Relaxed structures from a DFT study of atomic F adsorbed on bare Pd(111)

They can include metastable forms and reference structures, such as a clean host or a free molecule. Learned potentials proposed many of the starting structures, and made any amorphous part.

A slab (FPd64), relaxed in rev-vdW-DF2 with the first 32 atoms held:
65
Lattice="11.0752 0 0 -5.5376 9.5914 0 0 0 24.156" pbc="T T F"
Pd 0 1.599 5.033
Pd 2.769 1.599 5.033
Pd 5.539 1.599 5.033
Pd 8.308 1.599 5.033
Pd -1.384 3.997 5.033
Pd 1.384 3.997 5.033
Pd 4.154 3.997 5.033
Pd 6.923 3.997 5.033
Pd -2.769 6.395 5.033
Pd 0 6.395 5.033
Pd 2.769 6.395 5.033
Pd 5.539 6.395 5.033
Pd -4.154 8.793 5.033
Pd -1.384 8.793 5.033
Pd 1.384 8.793 5.033
Pd 4.154 8.793 5.033
Pd 1.384 0.799 7.293
Pd 4.154 0.799 7.293
Pd 6.923 0.799 7.293
Pd 9.692 0.799 7.293
Pd 0 3.198 7.293
Pd 2.769 3.198 7.293
Pd 5.539 3.198 7.293
Pd 8.308 3.198 7.293
Pd -1.384 5.595 7.293
Pd 1.384 5.595 7.293
Pd 4.154 5.595 7.293
Pd 6.923 5.595 7.293
Pd -2.769 7.994 7.293
Pd 0 7.994 7.293
Pd 2.769 7.994 7.293
Pd 5.539 7.994 7.293
Pd 2.769 0.001 9.535
Pd 8.306 0.002 9.535
Pd 1.381 2.4 9.536
Pd 4.155 2.4 9.534
Pd 6.923 2.398 9.534
Pd 9.689 2.398 9.535
Pd -0.002 4.795 9.536
Pd 2.767 4.797 9.538
Pd 5.537 4.794 9.534
Pd -4.154 7.194 9.535
Pd -1.385 7.194 9.535
Pd 1.385 7.196 9.536
Pd 4.151 7.197 9.536
Pd -2.77 4.811 9.564
Pd -5.526 9.585 9.563
Pd -0.013 9.585 9.564
Pd -0.009 1.615 11.81
Pd 2.776 1.621 11.789
Pd 5.557 1.615 11.805
Pd 8.312 1.596 11.811
Pd -1.37 3.972 11.81
Pd 1.389 3.997 11.808
Pd 4.154 3.997 11.805
Pd 6.918 3.972 11.805
Pd -2.769 6.324 11.804
Pd 0.022 6.382 11.791
Pd 2.772 6.391 11.808
Pd 5.521 6.378 11.789
Pd -4.205 8.822 11.798
Pd -1.323 8.828 11.804
Pd 1.414 8.793 11.809
Pd 4.135 8.793 11.81
F -2.739 7.977 13.327

A slab (FPd64), relaxed in vdW-DF2 with the first 32 atoms held:
65
Lattice="11.5682 0 0 -5.7841 10.0183 0 0 0 25.2312" pbc="T T F"
Pd 0 1.671 5.256
Pd 2.892 1.671 5.256
Pd 5.785 1.671 5.256
Pd 8.677 1.671 5.256
Pd -1.446 4.175 5.256
Pd 1.445 4.175 5.256
Pd 4.339 4.175 5.256
Pd 7.231 4.175 5.256
Pd -2.892 6.68 5.256
Pd 0 6.68 5.256
Pd 2.892 6.68 5.256
Pd 5.785 6.68 5.256
Pd -4.339 9.184 5.256
Pd -1.446 9.184 5.256
Pd 1.445 9.184 5.256
Pd 4.339 9.184 5.256
Pd 1.445 0.835 7.618
Pd 4.339 0.835 7.618
Pd 7.231 0.835 7.618
Pd 10.123 0.835 7.618
Pd 0 3.34 7.618
Pd 2.892 3.34 7.618
Pd 5.785 3.34 7.618
Pd 8.677 3.34 7.618
Pd -1.446 5.844 7.618
Pd 1.445 5.844 7.618
Pd 4.339 5.844 7.618
Pd 7.231 5.844 7.618
Pd -2.892 8.349 7.618
Pd 0 8.349 7.618
Pd 2.892 8.349 7.618
Pd 5.785 8.349 7.618
Pd 7.234 2.503 9.949
Pd 8.679 0.002 9.95
Pd -1.446 2.502 9.95
Pd 1.444 2.504 9.953
Pd 4.342 2.504 9.951
Pd -2.891 5.022 9.986
Pd -0.002 5.008 9.955
Pd 2.893 5.01 9.955
Pd 5.787 5.007 9.952
Pd -4.334 7.513 9.956
Pd -1.449 7.516 9.959
Pd 1.447 7.517 9.954
Pd 4.338 7.517 9.953
Pd -5.768 10.01 9.988
Pd -2.889 10.016 9.956
Pd -0.01 10.012 9.986
Pd -0.011 1.694 12.33
Pd 2.902 1.701 12.302
Pd 5.817 1.692 12.32
Pd 8.688 1.664 12.325
Pd -1.423 4.137 12.326
Pd 7.228 4.136 12.32
Pd 1.456 4.173 12.326
Pd 4.343 4.172 12.321
Pd -2.889 6.562 12.325
Pd 0.032 6.661 12.308
Pd 2.898 6.672 12.325
Pd 5.763 6.655 12.302
Pd -4.426 9.235 12.315
Pd -1.342 9.24 12.323
Pd 1.49 9.183 12.326
Pd 4.312 9.182 12.329
F -2.887 8.348 13.78

A slab (FPd64), relaxed in RPBE with the first 32 atoms held:
65
Lattice="11.2557 0 0 -5.6278 9.7477 0 0 0 24.5496" pbc="T T F"
Pd 0 1.625 5.114
Pd 2.814 1.625 5.114
Pd 5.629 1.625 5.114
Pd 8.443 1.625 5.114
Pd -1.406 4.062 5.114
Pd 1.407 4.062 5.114
Pd 4.221 4.062 5.114
Pd 7.036 4.062 5.114
Pd -2.814 6.5 5.114
Pd 0 6.5 5.114
Pd 2.814 6.5 5.114
Pd 5.629 6.5 5.114
Pd -4.221 8.936 5.114
Pd -1.407 8.936 5.114
Pd 1.407 8.936 5.114
Pd 4.221 8.936 5.114
Pd 1.407 0.812 7.412
Pd 4.221 0.812 7.412
Pd 7.035 0.812 7.412
Pd 9.85 0.812 7.412
Pd 0 3.25 7.412
Pd 2.814 3.25 7.412
Pd 5.629 3.25 7.412
Pd 8.443 3.25 7.412
Pd -1.407 5.686 7.412
Pd 1.406 5.686 7.412
Pd 4.221 5.686 7.412
Pd 7.035 5.686 7.412
Pd -2.814 8.124 7.412
Pd 0 8.124 7.412
Pd 2.814 8.124 7.412
Pd 5.629 8.124 7.412
Pd 2.813 0.001 9.689
Pd 8.44 0.003 9.687
Pd 1.403 2.439 9.687
Pd 4.222 2.439 9.685
Pd 7.035 2.437 9.687
Pd 9.846 2.437 9.687
Pd -2.815 4.892 9.72
Pd -0.002 4.873 9.688
Pd 2.812 4.875 9.69
Pd 5.627 4.872 9.686
Pd -4.221 7.311 9.689
Pd -1.409 7.312 9.689
Pd 1.407 7.314 9.688
Pd 4.218 7.314 9.687
Pd -5.614 9.74 9.717
Pd -0.016 9.741 9.72
Pd -0.011 1.642 11.996
Pd 5.646 1.642 11.991
Pd 8.445 1.623 11.997
Pd 2.819 1.653 11.974
Pd -1.394 4.037 11.995
Pd 7.029 4.037 11.991
Pd 1.411 4.062 11.995
Pd 4.22 4.062 11.991
Pd -2.814 6.428 11.998
Pd 0.026 6.484 11.976
Pd 2.816 6.496 11.994
Pd 5.607 6.481 11.974
Pd 1.435 8.937 11.995
Pd 4.201 8.937 11.996
Pd -4.277 8.968 11.99
Pd -1.346 8.971 11.998
F -2.779 8.104 13.56
